Relaxed structures from a DFT study of a single Al adatom on Al(111) with Ta in a quarter of its top layer

They can include metastable forms and reference structures, such as a clean host or a free molecule. Learned potentials proposed many of the starting structures, and made any amorphous part.

A clean slab (Al60Ta4), relaxed in r2SCAN+rVV10 with the first 32 atoms held:
64
Lattice="11.284 0 0 5.642 9.7722 0 0 0 22.4" pbc="T T F"
Al 1.411 0.814 2
Al 4.232 0.814 2
Al 7.053 0.814 2
Al 9.874 0.814 2
Al 2.821 3.257 2
Al 5.642 3.257 2
Al 8.463 3.257 2
Al 11.284 3.257 2
Al 4.232 5.701 2
Al 7.053 5.701 2
Al 9.874 5.701 2
Al 12.695 5.701 2
Al 5.642 8.144 2
Al 8.463 8.144 2
Al 11.284 8.144 2
Al 14.105 8.144 2
Al 2.821 1.629 4.303
Al 5.642 1.629 4.303
Al 8.463 1.629 4.303
Al 11.284 1.629 4.303
Al 4.232 4.072 4.303
Al 7.053 4.072 4.303
Al 9.874 4.072 4.303
Al 12.695 4.072 4.303
Al 5.642 6.515 4.303
Al 8.463 6.515 4.303
Al 11.284 6.515 4.303
Al 14.105 6.515 4.303
Al 7.053 8.958 4.303
Al 9.874 8.958 4.303
Al 12.695 8.958 4.303
Al 15.515 8.958 4.303
Al 7.053 2.457 6.55
Al 12.695 2.457 6.55
Al 5.654 4.879 6.55
Al 8.451 4.879 6.55
Al 11.296 4.879 6.55
Al 14.093 4.879 6.55
Al 9.874 7.343 6.55
Al 15.516 7.343 6.55
Al 8.475 9.765 6.55
Al 11.272 9.765 6.55
Al 14.117 9.765 6.55
Al 16.914 9.765 6.55
Al 4.231 2.443 6.611
Al 9.873 2.443 6.611
Al 7.053 7.329 6.611
Al 12.695 7.329 6.611
Ta 1.411 0.814 8.699
Ta 7.053 0.814 8.699
Ta 4.232 5.701 8.699
Ta 9.874 5.701 8.699
Al 4.231 0.811 9.012
Al 9.873 0.811 9.012
Al 2.818 3.259 9.012
Al 5.645 3.259 9.012
Al 8.46 3.259 9.012
Al 11.287 3.259 9.012
Al 7.053 5.697 9.012
Al 12.695 5.697 9.012
Al 5.639 8.145 9.012
Al 8.466 8.145 9.012
Al 11.281 8.145 9.012
Al 14.108 8.145 9.012

A clean slab (Al60Ta4), relaxed in PBEsol with the first 32 atoms held:
64
Lattice="11.3542 0 0 5.6771 9.833 0 0 0 22.5393" pbc="T T F"
Al 1.419 0.819 2.012
Al 4.258 0.819 2.012
Al 7.096 0.819 2.012
Al 9.935 0.819 2.012
Al 2.839 3.278 2.012
Al 5.677 3.278 2.012
Al 8.516 3.278 2.012
Al 11.354 3.278 2.012
Al 4.258 5.736 2.012
Al 7.096 5.736 2.012
Al 9.935 5.736 2.012
Al 12.774 5.736 2.012
Al 5.677 8.194 2.012
Al 8.516 8.194 2.012
Al 11.354 8.194 2.012
Al 14.193 8.194 2.012
Al 2.838 1.639 4.33
Al 5.677 1.639 4.33
Al 8.516 1.639 4.33
Al 11.354 1.639 4.33
Al 4.258 4.097 4.33
Al 7.096 4.097 4.33
Al 9.935 4.097 4.33
Al 12.774 4.097 4.33
Al 5.677 6.555 4.33
Al 8.516 6.555 4.33
Al 11.354 6.555 4.33
Al 14.193 6.555 4.33
Al 7.096 9.014 4.33
Al 9.935 9.014 4.33
Al 12.774 9.014 4.33
Al 15.612 9.014 4.33
Al 4.258 2.458 6.627
Al 7.096 2.469 6.588
Al 9.935 2.458 6.627
Al 12.774 2.469 6.588
Al 5.687 4.911 6.588
Al 8.506 4.911 6.588
Al 11.364 4.911 6.588
Al 14.183 4.911 6.588
Al 7.096 7.375 6.627
Al 9.935 7.386 6.588
Al 12.774 7.375 6.627
Al 15.612 7.386 6.588
Al 8.525 9.828 6.588
Al 11.345 9.828 6.588
Al 14.202 9.828 6.588
Al 17.022 9.828 6.588
Ta 1.419 0.819 8.737
Ta 7.096 0.819 8.737
Ta 4.258 5.736 8.737
Ta 9.935 5.736 8.737
Al 4.258 0.818 9.045
Al 9.935 0.818 9.045
Al 2.837 3.278 9.045
Al 5.678 3.278 9.045
Al 8.514 3.278 9.045
Al 11.355 3.278 9.045
Al 7.096 5.735 9.045
Al 12.774 5.735 9.045
Al 5.676 8.195 9.045
Al 8.517 8.195 9.045
Al 11.353 8.195 9.045
Al 14.194 8.195 9.045

A clean slab (Al60Ta4), relaxed in RPBE with the first 32 atoms held:
64
Lattice="11.4993 0 0 5.7497 9.9587 0 0 0 22.8274" pbc="T T F"
Al 1.437 0.83 2.038
Al 4.312 0.83 2.038
Al 7.187 0.83 2.038
Al 10.062 0.83 2.038
Al 2.875 3.32 2.038
Al 5.75 3.32 2.038
Al 8.625 3.32 2.038
Al 11.499 3.32 2.038
Al 4.312 5.809 2.038
Al 7.187 5.809 2.038
Al 10.062 5.809 2.038
Al 12.937 5.809 2.038
Al 5.75 8.299 2.038
Al 8.624 8.299 2.038
Al 11.499 8.299 2.038
Al 14.374 8.299 2.038
Al 2.875 1.66 4.385
Al 5.75 1.66 4.385
Al 8.625 1.66 4.385
Al 11.499 1.66 4.385
Al 4.312 4.149 4.385
Al 7.187 4.149 4.385
Al 10.062 4.149 4.385
Al 12.937 4.149 4.385
Al 5.75 6.639 4.385
Al 8.624 6.639 4.385
Al 11.499 6.639 4.385
Al 14.374 6.639 4.385
Al 7.187 9.129 4.385
Al 10.062 9.129 4.385
Al 12.937 9.129 4.385
Al 15.812 9.129 4.385
Al 4.312 2.49 6.701
Al 7.187 2.499 6.67
Al 10.062 2.49 6.701
Al 12.937 2.499 6.67
Al 5.758 4.975 6.67
Al 8.616 4.975 6.67
Al 11.507 4.975 6.67
Al 14.366 4.975 6.67
Al 7.187 7.469 6.701
Al 10.062 7.478 6.67
Al 12.937 7.469 6.701
Al 15.812 7.478 6.67
Al 8.633 9.954 6.67
Al 11.491 9.954 6.67
Al 14.382 9.954 6.67
Al 17.241 9.954 6.67
Ta 1.437 0.83 8.856
Ta 7.187 0.83 8.856
Ta 4.312 5.809 8.856
Ta 10.062 5.809 8.856
Al 4.312 0.83 9.154
Al 10.062 0.83 9.154
Al 2.875 3.32 9.154
Al 5.75 3.32 9.154
Al 8.624 3.32 9.154
Al 11.499 3.32 9.154
Al 7.187 5.809 9.154
Al 12.937 5.809 9.154
Al 5.75 8.299 9.154
Al 8.625 8.299 9.154
Al 11.499 8.299 9.154
Al 14.374 8.299 9.154
